Relaxed structures: Cmcm TiSi2(010) on I4/m Zr5Te4(110)

10 cells of TiSi2(010) on 4 of Zr5Te4(110), with [10-2] along [001]; the film is strained by −2.4% and −3.5% in the plane and +1.7% along its normal. The learned potential PET-MAD placed the film on the substrate, for up to three pairs of terminations. DFT then relaxed up to 6 Å on each side of the interface, with the rest of the substrate held and the rest of the film rigid, and the same atoms of each slab alone.

The strained slab of Cmcm TiSi2(010) alone (80 Si and 40 Ti atoms), relaxed in r2SCAN+rVV10:
120
Lattice="-7.7392 0 0 0 -15.2794 0 0 0 25.6" pbc="T T F"
Si -2.185 -14.632 6.996
Si -7.603 -13.868 6.975
Si -5.281 -13.103 6.996
Si -2.959 -12.34 6.974
Si -0.638 -11.575 6.996
Si -6.055 -10.811 6.975
Si -3.733 -10.047 6.996
Si -1.412 -9.284 6.975
Si -6.829 -8.52 6.996
Si -4.507 -7.756 6.974
Si -2.185 -6.992 6.996
Si -7.603 -6.228 6.975
Si -5.281 -5.464 6.996
Si -2.959 -4.7 6.975
Si -0.638 -3.936 6.996
Si -6.055 -3.172 6.974
Si -3.733 -2.408 6.996
Si -1.412 -1.644 6.975
Si -6.829 -0.88 6.996
Si -4.507 -0.116 6.975
Ti -6.055 -14.631 9.12
Ti -1.411 -13.103 9.12
Ti -4.507 -11.575 9.12
Ti -7.603 -10.047 9.12
Ti -2.959 -8.519 9.12
Ti -6.055 -6.991 9.12
Ti -1.411 -5.464 9.12
Ti -4.507 -3.936 9.12
Ti -7.603 -2.408 9.12
Ti -2.959 -0.88 9.12
Si -3.733 -13.867 9.599
Si -6.829 -12.339 9.599
Si -2.185 -10.811 9.599
Si -5.281 -9.284 9.599
Si -0.637 -7.755 9.6
Si -3.733 -6.228 9.599
Si -6.829 -4.7 9.599
Si -2.185 -3.172 9.599
Si -5.281 -1.644 9.6
Si -0.638 -0.116 9.599
Si -2.185 -14.631 11.241
Si -5.281 -13.103 11.241
Si -0.638 -11.575 11.241
Si -3.733 -10.047 11.241
Si -6.829 -8.52 11.241
Si -2.185 -6.991 11.241
Si -5.281 -5.463 11.241
Si -0.638 -3.936 11.241
Si -3.733 -2.408 11.241
Si -6.829 -0.88 11.241
Ti -7.603 -13.867 11.909
Ti -2.959 -12.339 11.909
Ti -6.055 -10.811 11.909
Ti -1.411 -9.283 11.909
Ti -4.507 -7.755 11.909
Ti -7.603 -6.228 11.909
Ti -2.959 -4.7 11.909
Ti -6.055 -3.172 11.909
Ti -1.411 -1.644 11.909
Ti -4.507 -0.116 11.909
Si -6.054 -14.631 13.908
Si -3.732 -13.867 13.904
Si -1.41 -13.103 13.908
Si -6.827 -12.339 13.904
Si -4.506 -11.575 13.908
Si -2.184 -10.811 13.904
Si -7.601 -10.047 13.908
Si -5.279 -9.283 13.904
Si -2.958 -8.519 13.908
Si -0.636 -7.755 13.904
Si -6.054 -6.991 13.908
Si -3.732 -6.227 13.904
Si -1.41 -5.463 13.908
Si -6.827 -4.699 13.904
Si -4.506 -3.935 13.908
Si -2.184 -3.171 13.904
Si -7.601 -2.407 13.908
Si -5.279 -1.643 13.904
Si -2.958 -0.879 13.908
Si -0.636 -0.115 13.904
Ti -2.186 -14.633 15.865
Ti -5.282 -13.105 15.865
Ti -0.638 -11.577 15.865
Ti -3.734 -10.049 15.865
Ti -6.83 -8.521 15.865
Ti -2.186 -6.993 15.865
Ti -5.282 -5.465 15.865
Ti -0.638 -3.937 15.865
Ti -3.734 -2.409 15.865
Ti -6.83 -0.881 15.865
Si -7.604 -13.869 16.608
Si -2.96 -12.341 16.608
Si -6.056 -10.813 16.608
Si -1.412 -9.285 16.608
Si -4.508 -7.757 16.608
Si -7.604 -6.229 16.608
Si -2.96 -4.701 16.608
Si -6.056 -3.173 16.608
Si -1.412 -1.645 16.608
Si -4.508 -0.117 16.608
Si -6.06 -14.634 18.352
Si -1.416 -13.106 18.352
Si -4.512 -11.578 18.352
Si -7.607 -10.05 18.352
Si -2.964 -8.522 18.352
Si -6.06 -6.994 18.352
Si -1.416 -5.466 18.352
Si -4.512 -3.938 18.352
Si -7.607 -2.41 18.352
Si -2.964 -0.882 18.352
Ti -3.736 -13.869 18.571
Ti -6.832 -12.341 18.571
Ti -2.189 -10.813 18.571
Ti -5.284 -9.285 18.571
Ti -0.641 -7.757 18.571
Ti -3.736 -6.229 18.571
Ti -6.832 -4.701 18.571
Ti -2.189 -3.173 18.571
Ti -5.284 -1.645 18.571
Ti -0.641 -0.118 18.571
